Relaxed structures from a DFT study of these cases:
- an O vacancy with added S near the interface of amorphous Al2O3 on amorphous InGaZnO4
- an O vacancy near the interface of amorphous Al2O3 on amorphous InGaZnO4

They can include metastable forms and reference structures, such as a clean host or a free molecule. Learned potentials proposed many of the starting structures, and made any amorphous part.

A periodic cell (Al52Ga20In20O157SZn20, charge +1, net moment 1 μB), relaxed in r2SCAN:
270
Lattice="11 0 0 0 11 0 0 0 25.6374" pbc="T T T"
O 0.259 9.903 0.232
Ga 8.287 3.702 0.308
O 7.549 9.462 0.257
In 2.556 3.95 0.509
Zn 6.91 0.231 0.708
Zn 3.535 0.548 0.702
O 5.691 7.178 0.688
Ga 5.688 5.291 1.08
O 8.955 5.292 1.059
In 10.925 6.123 1.133
In 3.569 7.498 1.123
In 9.394 9.08 1.065
O 5.833 3.221 1.187
O 1.38 7.706 1.154
O 3.834 5.371 1.359
O 9.077 2.644 1.636
O 0.389 0.959 1.748
O 3.092 2.195 1.686
Zn 10.987 2.894 1.656
O 3.31 9.871 1.699
Zn 1.437 9.642 1.817
O 0.916 4.501 2.175
O 5.817 0.291 2.409
O 9.642 7.502 2.531
O 8.768 10.575 2.506
Ga 5.784 2.125 2.588
O 6.413 5.575 2.868
Zn 8.444 5.772 2.905
Ga 10.34 0.313 3.095
O 4.328 7.725 3.122
Ga 2.876 2.054 3.478
Zn 8.868 2.884 3.533
O 0.37 9.718 3.467
In 4.265 9.916 3.554
O 7.147 2.13 3.849
O 1.111 6.731 3.764
O 4.62 2.722 3.927
Ga 10.738 7.945 3.949
Zn 5.01 4.733 3.977
Ga 1.353 4.889 3.975
O 9.376 4.579 4.243
In 7.394 10.943 4.187
O 1.584 3.025 4.273
Zn 2.932 7.131 4.341
In 6.085 7.373 4.3
O 2.941 0.473 4.44
O 10.066 1.453 4.514
O 3.228 5.186 4.598
O 6.005 9.446 4.563
Zn 1.504 10.117 5.009
O 7.959 6.966 5.051
O 2.983 8.899 5.128
Ga 5.87 2.504 5.491
O 6.247 4.327 5.534
Zn 0.175 2.868 5.603
O 8.748 10.085 5.567
O 10.709 8.149 5.744
O 0.887 4.889 5.949
O 6.767 1.005 6.029
In 8.343 5.058 5.96
O 5.058 6.883 6.117
In 2.841 4.117 6.439
Zn 2.948 0.948 6.537
In 9.746 0.526 6.606
O 4.284 2.438 6.588
Zn 0.379 6.576 6.71
In 8.74 8.269 6.651
O 0.775 10.765 6.669
In 3.974 8.425 6.92
O 1.634 2.424 7.027
O 9.796 2.625 7.046
Zn 5.719 5.468 7.344
O 4.226 10.565 7.295
O 9.49 6.321 7.373
O 1.853 7.747 7.549
In 6.498 10.905 7.738
O 7.5 4.49 7.816
O 7.059 8.869 7.805
Ga 0.838 9.313 7.802
O 4.088 4.58 8.074
O 8.513 0.48 8.383
Ga 4.486 2.752 8.514
O 10.136 9.026 8.461
In 8.147 2.639 8.573
In 0.314 2.944 8.616
O 6.146 1.937 8.657
Zn 8.63 5.593 9.006
O 4.263 8.491 9.031
O 6.001 6.215 9.247
O 2.018 9.863 9.223
Ga 3.949 10.417 9.175
O 3.456 1.321 9.396
Zn 2.388 7.866 9.546
O 10.95 1.142 9.564
O 9.617 3.907 9.614
O 1.894 3.712 9.723
In 6.34 8.251 9.661
O 5.756 10.486 9.874
Ga 10.003 8.046 10.028
Zn 1.628 0.491 10.091
Ga 4.783 5.308 10.25
O 0.574 7.13 10.181
O 8.387 7.133 10.22
In 9.34 0.23 10.417
O 4.681 3.458 10.391
Zn 6.102 1.452 10.596
O 3.248 6.436 10.626
O 8.04 1.846 10.714
In 1.399 5.378 10.852
Ga 3.034 2.767 10.999
O 9.818 9.413 11.333
O 2.075 1.356 11.714
In 9.372 3.197 11.716
O 3.339 9.281 11.815
Zn 7.472 6.392 11.905
O 0.153 4.221 11.993
O 5.387 5.937 11.982
Ga 4.243 7.512 11.967
O 5.921 8.482 11.966
O 5.1 1.189 12.208
O 7.955 4.586 12.329
Zn 5.011 10.286 12.288
O 2.758 4.096 12.36
O 10.059 1.236 12.593
Ga 0.873 1.079 13.056
Ga 9.836 8.769 13.106
O 8.27 7.694 13.233
Al 1.239 3.96 13.341
Ga 2.253 8.992 13.318
Zn 4.157 5.026 13.415
O 0.554 7.972 13.352
O 3.303 7.289 13.52
Ga 5.747 1.953 13.711
O 5.568 3.768 13.83
Ga 6.687 8.444 13.845
O 7.61 2.256 13.897
Al 7.33 4.083 13.908
O 1.315 10.55 13.9
O 6.234 10.211 14.058
O 1.101 2.473 14.196
O 1.484 5.314 14.343
S 9.729 4.391 14.502
O 9.471 9.885 14.515
In 9.129 1.015 14.709
Al 0.744 6.848 14.759
O 7.223 5.514 15.003
O 3.105 9.264 15.042
O 5.668 7.627 15.242
O 5.187 1.408 15.405
O 4.048 5.702 15.364
Al 3.657 7.555 15.388
O 10.229 7.207 15.556
Al 1.866 10.364 15.684
Al 6.104 10.909 15.692
O 2.927 3.384 15.844
Al 8.699 6.288 15.812
Al 5.697 5.695 15.949
Al 2.359 5.092 16.005
O 1.982 6.995 15.99
Al 9.764 8.904 16.023
Al 1.243 2.49 16.052
O 7.766 0.241 16.222
O 10.371 1.896 16.175
O 8.139 8.09 16.244
O 2.085 0.963 16.289
Al 4.448 2.736 16.439
O 0.37 9.63 16.401
O 0.512 4.165 16.512
Al 9.735 3.492 16.829
O 5.651 4.04 16.767
O 5.499 9.726 16.814
Al 6.499 8.174 16.952
O 7.991 2.746 17.238
O 8.801 5.091 17.175
O 3.995 7.673 17.32
O 6.5 6.353 17.439
Al 7.191 4.269 17.636
O 2.654 10.118 17.659
Al 7.854 1.09 17.788
O 2.504 5.188 17.81
O 4.179 1.879 17.941
Al 4.155 9.316 17.876
O 1.39 2.467 18.127
Al 0.889 9.525 18.117
Al 2.522 0.996 18.162
Al 2.677 6.869 18.254
Al 1.08 4.287 18.489
O 10.138 3.386 18.622
O 1.31 7.908 18.615
O 10.111 9.027 18.599
O 6.426 0.509 18.656
O 6.771 8.498 18.715
O 9.299 0.752 18.755
O 0.812 0.134 18.916
Al 10.836 1.755 18.903
O 0.012 5.675 18.869
Al 7.151 6.76 19.16
Al 9.37 4.984 19.292
Al 10.628 7.367 19.301
O 7.401 4.672 19.351
O 8.875 6.766 19.402
Al 5.039 1.474 19.485
O 4.526 9.322 19.643
Al 9.441 10.243 19.695
Al 6.352 9.938 19.814
O 3.271 0.823 19.909
O 3.416 6.727 19.898
O 1.829 4.205 20.274
O 5.908 6.361 20.369
O 5.911 2.765 20.465
O 0.411 1.839 20.602
O 7.951 10.19 20.552
Al 4.793 7.724 20.736
Al 0.962 0.111 20.801
Al 6.095 4.591 20.796
O 5.516 0.321 20.898
O 2.05 9.685 20.886
O 9.728 4.655 21.005
Al 2.903 5.441 20.983
O 0.052 7.412 21.027
Al 3.732 10.425 20.984
O 10.408 10.315 21.129
Al 1.315 3.009 21.475
O 6.17 8.75 21.457
O 4.322 4.553 21.629
Al 6.539 1.629 21.825
Al 0.03 5.731 21.85
Al 1.631 8.1 21.777
O 3.599 8.19 22.027
O 1.815 6.235 22.131
Al 7.551 9.585 22.164
O 8.207 2.303 22.255
O 7.136 4.823 22.314
Al 8.802 4.137 22.418
O 2.676 2.41 22.505
O 0.995 0.351 22.612
O 0.476 3.977 22.651
O 3.847 10.891 22.798
Al 4.105 3.362 22.928
Al 10.574 10.174 22.917
O 6.958 0.081 23.038
O 9.017 9.041 23.027
O 5.572 2.381 23.146
O 9.781 5.891 23.154
Al 2.456 0.824 23.341
O 0.724 8.765 23.293
Al 6.552 5.733 23.724
O 4.992 6.396 23.668
Al 4.13 7.876 23.657
Al 9.263 7.424 23.789
Al 5.327 10.801 23.777
Al 8.655 1.666 23.868
O 9.961 0.5 24.209
O 9.293 3.491 24.193
O 7.56 7.131 24.217
Al 0.075 3.934 24.328
O 5.355 9.093 24.265
O 4.027 3.46 24.704
O 2.833 8.062 24.812
O 2.136 0.546 25.011
Al 5.691 2.639 25.031
Al 1.036 8.367 25.027
O 6.675 4.574 25.103
O 7.481 1.932 25.203
O 0.991 5.147 25.205
Al 6.547 8.197 25.221
O 5.183 0.791 25.264
O 10.241 7.65 25.264
O 0.557 2.58 25.359
Al 0.415 0.745 25.505

A periodic cell (Al52Ga20In20O157SZn20), relaxed in r2SCAN:
270
Lattice="11 0 0 0 11 0 0 0 25.6374" pbc="T T T"
O 7.605 9.484 0.247
O 0.304 9.922 0.234
Ga 8.292 3.739 0.325
In 2.578 3.952 0.491
O 5.707 7.169 0.615
Zn 6.948 0.251 0.709
Zn 3.587 0.551 0.7
Ga 5.701 5.294 1.074
O 8.964 5.326 1.073
In 3.591 7.517 1.094
O 1.41 7.724 1.137
In 9.444 9.113 1.085
O 5.886 3.242 1.182
In 10.955 6.147 1.181
O 3.846 5.386 1.316
O 3.102 2.222 1.633
O 9.08 2.658 1.624
O 3.371 9.806 1.581
Zn 10.982 2.885 1.671
O 0.407 0.963 1.76
Zn 1.496 9.666 1.837
O 0.924 4.47 2.18
O 5.794 0.308 2.327
O 9.665 7.53 2.52
O 8.809 10.582 2.538
Ga 5.813 2.126 2.586
O 6.395 5.566 2.858
Zn 8.441 5.804 2.933
Ga 10.382 0.317 3.139
O 4.341 7.711 3.085
Ga 2.856 2.043 3.428
Zn 8.863 2.856 3.535
O 0.416 9.725 3.474
In 4.326 9.907 3.465
O 1.089 6.713 3.683
O 7.16 2.075 3.844
O 4.601 2.7 3.89
Ga 10.771 7.969 3.942
Zn 4.978 4.72 3.973
Ga 1.33 4.866 3.971
O 2.932 0.37 4.119
O 9.327 4.56 4.238
O 1.626 2.998 4.346
Zn 2.906 7.121 4.269
In 6.066 7.355 4.289
In 7.452 10.968 4.257
O 10.08 1.474 4.524
O 6.08 9.429 4.455
O 3.191 5.188 4.576
O 7.952 6.93 4.981
Zn 1.623 10.207 4.985
O 2.989 8.86 5.077
Ga 5.677 2.444 5.53
O 6.145 4.247 5.523
Zn 0.08 2.879 5.625
O 10.672 8.129 5.728
O 8.796 10.168 5.665
O 0.796 4.883 5.87
In 8.252 5.012 5.936
O 6.602 0.965 6.029
O 5.05 6.824 6.09
In 2.734 4.053 6.388
O 4.085 2.352 6.582
In 8.691 8.266 6.599
Zn 0.27 6.525 6.695
O 0.887 10.76 6.691
In 9.809 0.518 6.844
In 3.915 8.338 6.88
Zn 2.695 0.925 7.05
O 1.43 2.526 7.147
O 9.652 2.644 7.065
O 9.391 6.295 7.343
O 4.139 10.43 7.289
Zn 5.59 5.386 7.355
O 1.776 7.651 7.51
O 6.955 8.805 7.705
In 6.358 10.851 7.73
O 7.374 4.483 7.763
Ga 0.819 9.238 7.764
O 3.937 4.515 8.062
O 10.078 9.02 8.339
O 8.35 0.464 8.416
In 7.964 2.621 8.53
Ga 4.285 2.711 8.573
O 5.963 1.95 8.695
In 0.138 3.105 8.729
Zn 8.455 5.6 8.975
O 4.14 8.332 8.99
O 3.223 1.165 9.082
Ga 3.833 10.238 9.19
O 10.854 1.087 9.275
O 5.835 6.062 9.274
O 1.902 9.75 9.279
Zn 2.235 7.672 9.49
In 6.242 8.124 9.543
O 9.361 3.93 9.611
O 1.643 3.983 9.843
O 5.636 10.422 9.792
Ga 9.857 8.054 9.917
Zn 1.526 0.514 9.976
O 8.252 7.151 10.129
O 0.37 7.08 10.187
Ga 4.546 5.249 10.275
In 9.315 0.335 10.43
O 4.324 3.386 10.454
Zn 5.958 1.322 10.587
O 7.883 1.839 10.687
O 3.031 6.398 10.708
Ga 2.623 3.022 11.143
O 9.717 9.444 11.175
In 1.075 5.503 11.302
O 1.946 1.394 11.607
In 8.987 3.305 11.699
O 5.939 8.236 11.67
O 3.452 9.287 11.806
O 10.964 3.694 11.895
Ga 4.173 7.455 11.934
O 5.13 5.803 12.024
Zn 7.254 6.57 11.951
O 4.995 0.917 12.177
Zn 5.302 10.024 12.299
O 7.687 4.741 12.384
O 10.046 1 12.479
O 2.404 4.159 12.617
Ga 9.839 8.947 12.944
Ga 0.832 1.136 13.041
O 8.37 7.787 13.182
O 0.578 8.33 13.316
Ga 2.371 9.158 13.297
Zn 4.018 4.924 13.425
O 7.345 2.129 13.548
Al 0.644 3.931 13.504
O 0.517 5.672 13.473
O 3.219 7.333 13.522
Ga 5.505 1.859 13.613
O 5.36 3.647 13.872
Al 7.167 3.987 13.919
O 1.553 10.732 13.93
O 6.355 10.074 14.101
O 1.104 2.45 14.314
In 8.944 1.052 14.44
Ga 7.205 8.45 14.413
O 9.557 9.983 14.442
Al 0.729 7.023 14.49
S 9.492 3.513 14.572
O 3.137 9.242 15.111
O 7.156 5.013 15.332
Al 3.649 7.525 15.339
O 5.788 7.532 15.329
O 5.157 1.359 15.397
O 4.069 5.71 15.373
O 1.942 6.761 15.725
O 10.403 7.249 15.723
Al 1.964 10.439 15.691
Al 6.13 10.901 15.679
O 2.987 3.423 15.909
Al 9.854 8.988 15.932
Al 5.714 5.728 15.986
Al 1.378 2.497 16.142
O 8.109 8.597 16.119
O 7.765 0.419 16.15
Al 2.532 5.099 16.205
O 2.257 0.997 16.358
O 0.684 4.487 16.352
O 0.45 9.696 16.39
Al 4.536 2.742 16.468
O 10.71 1.881 16.733
Al 10.575 5.853 16.793
O 5.567 9.699 16.832
Al 9.675 3.303 16.884
O 5.535 4.117 16.991
Al 6.635 8.186 17.009
O 9.074 5.035 17.203
O 7.998 2.8 17.325
Al 7.284 4.463 17.349
O 3.939 7.652 17.318
O 6.647 6.393 17.461
O 2.737 10.126 17.703
Al 7.876 1.117 17.785
Al 4.219 9.298 17.868
O 4.307 1.836 17.955
O 2.577 5.263 17.974
Al 0.975 9.576 18.104
Al 2.659 1.019 18.198
O 1.644 2.601 18.174
O 0.048 5.84 18.546
Al 2.786 6.922 18.45
Al 1.189 4.285 18.65
O 1.379 7.943 18.599
O 6.5 0.469 18.667
Al 10.952 1.764 18.67
O 10.358 3.5 18.655
O 10.203 9.097 18.651
O 9.328 0.811 18.758
O 6.891 8.501 18.758
O 0.91 0.19 18.871
Al 7.24 6.742 19.174
O 7.493 4.734 19.254
Al 9.367 4.976 19.267
Al 10.675 7.477 19.346
O 8.98 6.793 19.414
Al 5.141 1.464 19.498
O 4.611 9.299 19.647
Al 9.493 10.335 19.704
Al 6.431 9.944 19.827
O 3.357 0.829 19.943
O 3.472 6.779 20.059
O 1.744 4.384 20.408
O 5.971 6.365 20.362
O 0.489 1.892 20.494
O 6.028 2.762 20.455
O 8.02 10.226 20.578
Al 6.194 4.584 20.728
Al 1.024 0.179 20.759
Al 4.911 7.747 20.812
O 5.597 0.317 20.915
O 2.081 9.716 20.867
O 9.834 4.716 20.966
O 0.217 7.357 21.005
Al 3.786 10.403 21.004
Al 2.973 5.488 21.137
O 10.48 10.361 21.12
Al 1.299 3.013 21.501
O 6.273 8.753 21.487
O 4.385 4.523 21.599
Al 6.631 1.641 21.827
Al 1.722 8.157 21.821
Al 0.143 5.733 21.902
O 3.681 8.339 22.04
Al 7.629 9.621 22.185
O 8.297 2.333 22.253
O 7.219 4.846 22.269
O 1.913 6.295 22.294
Al 8.896 4.187 22.402
O 2.704 2.463 22.494
O 1.044 0.438 22.573
O 0.469 3.977 22.691
O 3.896 10.948 22.798
Al 4.171 3.353 22.911
Al 10.641 10.237 22.908
O 9.097 9.068 23.023
O 7.028 0.109 23.051
O 5.638 2.39 23.129
O 9.824 5.931 23.124
Al 2.501 0.87 23.338
O 0.785 8.831 23.288
O 5.05 6.45 23.501
Al 6.596 5.755 23.677
Al 4.187 7.926 23.661
Al 9.305 7.451 23.795
Al 5.38 10.844 23.771
Al 8.714 1.711 23.881
O 10.021 0.535 24.202
O 9.319 3.538 24.21
O 7.599 7.155 24.194
O 5.406 9.133 24.27
Al 0.09 3.944 24.378
O 4.073 3.48 24.677
O 2.861 8.052 24.777
O 2.172 0.567 24.998
Al 5.737 2.664 25.024
Al 1.069 8.386 25.03
O 6.685 4.596 25.063
O 5.219 0.831 25.243
O 7.52 1.956 25.192
O 1.002 5.166 25.227
Al 6.602 8.224 25.217
O 10.285 7.67 25.256
O 0.589 2.588 25.374
Al 0.462 0.756 25.526

A periodic cell (Al52Ga20In20O157SZn20, charge +2, net moment 2 μB), relaxed in r2SCAN:
270
Lattice="11 0 0 0 11 0 0 0 25.6374" pbc="T T T"
O 0.267 9.911 0.232
Ga 8.292 3.717 0.309
O 7.542 9.465 0.25
In 2.562 3.954 0.499
Zn 6.945 0.245 0.724
Zn 3.548 0.553 0.706
O 5.683 7.178 0.683
In 9.391 9.094 1.047
Ga 5.689 5.293 1.071
O 8.947 5.306 1.079
In 3.563 7.494 1.12
O 5.837 3.236 1.177
In 10.918 6.137 1.152
O 1.381 7.714 1.169
O 3.835 5.367 1.37
O 9.094 2.654 1.624
O 0.405 0.975 1.742
O 3.105 2.207 1.692
Zn 0 2.913 1.65
O 3.292 9.89 1.711
Zn 1.422 9.648 1.832
O 0.911 4.52 2.192
O 5.799 0.31 2.416
O 8.732 10.632 2.436
O 9.615 7.538 2.538
Ga 5.74 2.149 2.578
O 6.391 5.588 2.868
Zn 8.424 5.814 2.918
Ga 10.306 0.344 3.048
O 4.282 7.735 3.124
Ga 2.842 2.073 3.477
Zn 8.836 2.934 3.502
O 0.331 9.752 3.474
In 4.219 9.927 3.567
O 7.12 2.178 3.826
O 1.05 6.756 3.797
O 4.588 2.748 3.928
Zn 4.965 4.756 3.947
Ga 1.325 4.916 3.987
Ga 10.691 7.99 3.967
In 7.327 10.958 4.112
O 1.575 3.055 4.298
O 9.37 4.601 4.257
Zn 2.877 7.158 4.331
In 6.033 7.378 4.289
O 2.908 0.499 4.455
O 10.053 1.496 4.464
O 3.198 5.219 4.606
O 5.96 9.451 4.566
O 7.918 6.962 5.017
Zn 1.458 10.158 5.027
O 2.923 8.92 5.132
O 8.709 10.072 5.438
Ga 5.85 2.539 5.465
O 6.21 4.366 5.532
Zn 0.154 2.931 5.606
O 10.649 8.187 5.772
O 6.714 1.008 5.968
O 0.87 4.921 5.979
In 8.313 5.069 5.959
O 5.022 6.917 6.124
In 9.684 0.566 6.429
In 2.829 4.142 6.444
Zn 2.949 0.99 6.517
O 4.285 2.47 6.601
In 8.653 8.285 6.577
Zn 0.327 6.605 6.717
O 0.688 10.79 6.678
In 3.902 8.434 6.921
O 1.634 2.44 7.034
O 9.793 2.64 7.027
Zn 5.689 5.481 7.322
O 4.173 10.583 7.294
O 9.43 6.381 7.385
O 1.769 7.802 7.58
In 6.421 10.914 7.667
O 7.485 4.476 7.809
O 7.051 8.899 7.795
Ga 0.779 9.377 7.847
O 4.062 4.6 8.096
O 8.479 0.488 8.187
In 8.143 2.623 8.546
Ga 4.497 2.766 8.525
In 0.306 2.918 8.608
O 6.143 1.925 8.658
O 10.108 9.171 8.652
Zn 8.6 5.58 9.004
O 4.211 8.504 9.027
O 5.981 6.239 9.209
Ga 3.908 10.436 9.177
O 1.983 9.902 9.259
O 3.439 1.343 9.426
O 9.605 3.887 9.614
Zn 2.348 7.87 9.557
In 6.303 8.263 9.639
O 10.912 1.225 9.739
O 1.831 3.699 9.79
O 5.74 10.472 9.82
Ga 9.992 7.995 10.105
In 9.332 10.977 10.056
Zn 1.592 0.494 10.183
Ga 4.758 5.325 10.207
O 0.557 7.087 10.197
O 8.364 7.112 10.228
O 4.679 3.481 10.382
Zn 6.164 1.352 10.585
O 8.112 1.644 10.631
O 3.227 6.441 10.632
In 1.377 5.361 10.915
Ga 3.056 2.746 10.984
O 9.808 9.391 11.369
In 9.403 3.014 11.635
O 2.086 1.38 11.779
O 3.313 9.277 11.838
O 5.414 5.957 11.941
Zn 7.489 6.36 11.893
Ga 4.239 7.523 11.949
O 5.9 8.513 11.957
O 0.102 4.208 12.134
O 5.123 1.185 12.189
O 8.014 4.519 12.245
O 2.78 4.12 12.343
Zn 4.965 10.293 12.339
O 10.07 1.283 12.765
Ga 0.876 1.072 13.12
Ga 9.822 8.781 13.137
O 8.262 7.678 13.244
Ga 2.237 8.967 13.339
Al 1.344 3.913 13.36
Zn 4.168 5.092 13.387
O 0.543 7.957 13.381
O 3.314 7.241 13.51
Ga 5.737 1.951 13.707
O 5.537 3.774 13.755
Al 7.283 4.075 13.787
Ga 6.676 8.45 13.812
O 7.6 2.289 13.915
O 1.337 10.537 13.933
O 6.22 10.211 14.062
O 1.15 2.473 14.247
S 9.765 4.532 14.33
O 1.414 5.283 14.374
O 9.483 9.883 14.552
In 9.126 1.018 14.723
Al 0.722 6.847 14.796
O 7.274 5.491 14.91
O 3.12 9.231 15.043
O 5.687 7.596 15.22
O 5.186 1.406 15.397
O 4.059 5.683 15.367
Al 3.67 7.528 15.391
O 10.218 7.219 15.608
Al 1.901 10.351 15.711
Al 6.109 10.908 15.696
Al 8.636 6.391 15.831
O 2.945 3.384 15.867
Al 5.73 5.664 15.896
Al 2.358 5.081 16.038
O 1.996 6.971 15.986
Al 1.269 2.486 16.091
Al 9.781 8.931 16.068
O 7.77 0.238 16.223
O 10.387 1.924 16.16
O 8.127 8.141 16.247
O 2.111 0.955 16.314
Al 4.464 2.726 16.45
O 0.401 9.627 16.42
O 0.543 4.161 16.567
O 5.699 4.018 16.717
O 5.497 9.718 16.805
Al 9.799 3.469 16.887
Al 6.48 8.169 16.942
O 8.829 5.031 16.993
O 8.034 2.714 17.25
O 4.031 7.655 17.326
O 6.582 6.325 17.367
Al 7.237 4.238 17.592
O 2.674 10.098 17.663
Al 7.873 1.065 17.801
O 2.547 5.184 17.835
Al 4.175 9.303 17.89
O 4.205 1.877 17.954
Al 0.918 9.511 18.135
Al 2.546 0.983 18.186
O 1.405 2.45 18.157
Al 2.721 6.858 18.286
Al 1.125 4.277 18.505
O 1.337 7.885 18.616
O 10.131 9.005 18.591
O 6.441 0.478 18.657
O 10.135 3.368 18.666
O 6.767 8.46 18.705
O 9.325 0.726 18.757
O 0.834 0.119 18.935
Al 10.854 1.737 18.938
O 0.03 5.642 18.885
Al 7.177 6.727 19.132
O 7.454 4.663 19.304
Al 10.658 7.34 19.296
Al 9.404 4.953 19.363
O 8.904 6.733 19.355
Al 5.064 1.451 19.495
O 4.546 9.303 19.651
Al 9.466 10.219 19.7
Al 6.37 9.911 19.819
O 3.302 0.797 19.915
O 3.446 6.716 19.922
O 1.854 4.197 20.289
O 5.932 6.329 20.337
O 5.947 2.751 20.46
O 7.972 10.157 20.546
O 0.429 1.828 20.629
Al 4.827 7.703 20.749
Al 0.978 0.097 20.82
Al 6.11 4.571 20.794
O 5.545 0.301 20.905
O 2.06 9.67 20.884
Al 2.925 5.432 21.004
O 0.065 7.392 21.028
Al 3.75 10.392 21.001
O 9.748 4.645 21.054
O 10.423 10.302 21.138
Al 1.336 3.005 21.492
O 6.202 8.72 21.456
O 4.347 4.537 21.629
Al 6.56 1.613 21.832
Al 1.643 8.095 21.785
Al 0.058 5.729 21.887
O 3.625 8.21 22.024
O 1.843 6.242 22.146
Al 7.569 9.574 22.169
O 8.222 2.298 22.268
O 7.149 4.822 22.309
Al 8.804 4.124 22.448
O 2.696 2.397 22.506
O 1.014 0.332 22.626
O 0.52 3.988 22.671
O 3.867 10.887 22.804
Al 4.122 3.349 22.93
Al 10.586 10.166 22.929
O 6.977 0.071 23.042
O 9.033 9.037 23.038
O 5.588 2.37 23.147
O 9.807 5.889 23.186
Al 2.475 0.815 23.347
O 0.732 8.752 23.298
O 4.997 6.4 23.646
Al 6.557 5.737 23.717
Al 4.136 7.882 23.658
Al 9.271 7.422 23.803
Al 5.345 10.802 23.789
Al 8.669 1.661 23.881
O 9.978 0.502 24.216
O 9.308 3.492 24.202
O 7.565 7.132 24.217
Al 0.087 3.954 24.338
O 5.359 9.092 24.265
O 4.042 3.462 24.701
O 2.837 8.058 24.815
O 2.152 0.552 25.017
Al 5.703 2.637 25.029
Al 1.042 8.367 25.036
O 6.686 4.579 25.095
O 7.492 1.937 25.209
O 0.995 5.165 25.225
Al 6.548 8.196 25.221
O 5.199 0.794 25.274
O 10.246 7.655 25.277
O 0.582 2.595 25.36
Al 0.432 0.754 25.503
